Relaxed point defects in Ga2S3 (Cc)

Each is one defect in a periodic cell, named by the atoms that it adds and removes. Nearby atoms may have rearranged, and its site needn't be the most stable one. Unless it was free, the lattice is the bulk crystal's, which may come from another functional.

Ga in place of one S atom (Ga21S29, charge -3), loosely relaxed in r2SCAN+rVV10:
50
Lattice="-8.4162 0 6.0068 7.5064 5.5768 6.0069 -7.5064 5.5768 -6.0069" pbc="T T T"
S -7.344 6.444 -3.944
Ga -8.498 4.74 -3.11
S -2.016 4.634 -0.786
S -8.369 4.78 -0.777
S -5.218 6.499 -0.816
S -5.245 2.806 -0.689
S -1.938 8.338 -0.62
Ga -3.175 6.461 -0.003
Ga -9.608 6.609 -0.02
Ga -6.195 8.327 -0.027
Ga -3.057 2.704 0.069
Ga -0.064 5.114 1.594
S -3.054 10.101 2.123
S -9.49 2.751 2.194
S -12.696 4.701 2.183
S -3.127 2.651 2.338
S -3.088 6.312 2.31
S -9.325 6.422 2.286
S -6.227 8.187 2.288
S 0.168 8.354 2.345
S -6.45 4.295 2.499
Ga -0.653 2.989 2.826
Ga -10.619 4.597 2.895
Ga 1.954 4.673 2.942
Ga -4.02 8.314 2.968
Ga 2.4 8.398 2.995
Ga -4.346 4.437 3.072
Ga -10.303 8.381 3.081
Ga -7.374 2.367 3.394
S -0.878 6.547 5.134
S -7.158 6.647 5.155
S 5.455 6.565 5.17
S -4.206 1.12 5.265
S -0.87 2.808 5.285
S 2.404 4.663 5.322
S -4.024 8.434 5.253
S -7.146 10.311 5.259
S -3.921 4.737 5.359
Ga -8.26 1.31 5.537
Ga 1.158 6.445 6.001
Ga -1.812 8.388 5.954
S -7.286 3.415 6.147
Ga -5.137 6.569 6.063
Ga -8.133 8.415 6.057
Ga -5.08 2.916 6.28
S -1.85 4.598 8.24
S 1.458 6.291 8.227
S -4.873 6.551 8.322
S -4.963 2.792 8.531
Ga 0.222 4.543 8.985

Ga in place of one S atom (Ga21S29, charge +2, atomic moments summing to 0.6 μB), relaxed in r2SCAN+rVV10:
50
Lattice="-8.4162 0 6.0068 7.5064 5.5768 6.0069 -7.5064 5.5768 -6.0069" pbc="T T T"
S -7.274 6.447 -3.697
Ga -8.56 4.641 -2.955
S -11.584 6.521 -0.813
S -5.245 6.527 -0.827
S -8.314 4.709 -0.668
S -5.231 2.876 -0.65
S -1.95 4.673 -0.625
S -2.04 8.381 -0.648
Ga -0.047 0.81 0.039
Ga -3.051 2.694 0.034
Ga -3.234 6.52 0.043
Ga -9.522 6.579 -0.038
Ga -6.191 8.358 -0.044
Ga 0.115 8.325 0.104
Ga 0.332 4.547 1.102
S -3.065 10.205 2.168
S -3.136 2.721 2.335
S -12.587 4.739 2.253
S -6.304 4.722 2.281
S -2.945 6.446 2.33
S -9.28 6.521 2.294
S -6.232 8.362 2.287
S -9.443 2.77 2.36
S 0.16 8.322 2.396
Ga -0.901 2.832 2.848
Ga 2.279 4.756 2.905
Ga -7.24 2.883 3.013
Ga -4.235 4.649 3.022
Ga -10.515 4.7 2.992
Ga -10.356 8.423 3.042
Ga -4.026 8.408 3.001
Ga 2.392 8.489 3.047
S -0.867 2.907 5.188
S 2.296 4.754 5.212
S -0.964 6.549 5.232
S 5.456 6.512 5.163
S -3.963 4.684 5.329
S -4.145 8.434 5.319
S -7.171 10.178 5.317
S -7.248 2.784 5.451
S -7.358 6.305 5.522
Ga 1.087 6.576 6.029
Ga -1.911 8.372 6.038
Ga -4.96 2.738 6.084
Ga -5.133 6.513 6.069
S -1.937 4.647 8.174
S -4.867 6.589 8.346
S -5.082 2.762 8.376
S 1.34 6.514 8.356
Ga 0.101 4.653 8.996

Ga in place of one S atom (Ga21S29, charge +4, atomic moments summing to 0.5 μB), relaxed in r2SCAN+rVV10:
50
Lattice="-8.4162 0 6.0068 7.5064 5.5768 6.0069 -7.5064 5.5768 -6.0069" pbc="T T T"
Ga -5.402 6.437 -2.995
S -11.68 6.441 -0.859
S -5.216 2.867 -0.667
S -8.324 4.631 -0.658
S -1.912 4.675 -0.71
S -5.269 6.463 -0.675
S -2.068 8.435 -0.703
Ga -9.639 6.457 -0.064
Ga -3.007 2.791 0.049
Ga -3.075 6.515 0.019
Ga -6.234 8.42 0.025
S 0.164 4.608 1.995
S -12.607 4.626 2.143
S -6.331 4.693 2.118
S -9.298 6.473 2.239
S -3.11 10.179 2.194
S -3.017 6.467 2.308
S -6.294 8.291 2.305
S 0.176 8.302 2.264
S -9.493 2.71 2.356
S -3.114 2.788 2.375
Ga -7.232 2.857 2.905
Ga -10.478 4.679 3.008
Ga -4.328 4.682 2.997
Ga 2.123 4.735 3.018
Ga -10.299 8.395 3.007
Ga -4.115 8.382 3.039
Ga 2.338 8.339 3.066
Ga -1.111 3.379 3.211
Ga -1.253 9.753 3.194
S -7.324 6.507 5.148
S -0.928 6.52 5.116
S -7.315 2.866 5.243
S -7.143 10.267 5.249
S -4.035 4.672 5.295
S 2.368 4.703 5.286
S -0.928 2.814 5.365
S -4.135 8.384 5.352
Ga -8.438 0.935 5.46
S 5.353 6.387 5.508
Ga -5.084 2.717 5.877
Ga -8.253 8.336 5.939
Ga -5.293 6.492 5.994
Ga 1.095 6.547 5.982
Ga -1.943 8.235 6.056
S -1.967 4.681 8.196
S -5.08 2.799 8.278
S -4.975 6.477 8.309
S 1.359 6.49 8.264
Ga 0.117 4.65 8.915

Ga in place of one S atom (Ga21S29, charge -2, atomic moments summing to 0.6 μB), loosely relaxed in r2SCAN+rVV10:
50
Lattice="-8.4162 0 6.0068 7.5064 5.5768 6.0069 -7.5064 5.5768 -6.0069" pbc="T T T"
S -7.305 6.546 -3.701
Ga -8.479 4.735 -2.98
S -5.268 6.586 -0.782
S -5.258 2.835 -0.697
S -8.358 4.743 -0.69
S -1.987 4.665 -0.673
S -11.785 6.366 -0.712
S -2.048 8.392 -0.678
Ga -3.052 2.743 0.032
Ga -3.243 6.508 0.007
Ga -9.656 6.702 -0.044
Ga -6.334 8.423 0.015
Ga -0.043 0.959 0.057
S 0.245 4.648 2.003
S -12.634 4.601 2.202
S -6.29 4.623 2.199
S -3.006 10.192 2.171
S -9.406 2.701 2.323
S -3.053 2.775 2.293
S -9.372 6.349 2.34
S -2.95 6.438 2.311
S 0.12 8.351 2.342
S -6.1 8.325 2.406
Ga -7.2 2.783 3.01
Ga -10.599 4.585 3.037
Ga -4.222 4.605 2.96
Ga 2.18 4.669 3.011
Ga -10.367 8.276 3.024
Ga 2.333 8.373 3.006
Ga -3.939 8.409 3.059
Ga -0.826 3.076 3.258
S -0.88 6.509 5.2
S -7.3 6.564 5.168
S 5.452 6.551 5.155
S -7.298 2.829 5.307
S -4.037 4.652 5.289
S 2.514 4.737 5.285
S -7.224 10.269 5.333
S -4.015 8.364 5.357
Ga -1.151 3.266 5.646
Ga -5.093 2.686 6.005
Ga -5.258 6.501 5.989
Ga 1.194 6.464 5.968
Ga -8.265 8.339 6.045
Ga -1.801 8.358 6.019
S -1.839 4.491 8.152
S -5.061 2.778 8.324
S 1.378 6.437 8.291
S -4.971 6.479 8.283
Ga 0.208 4.573 9.041
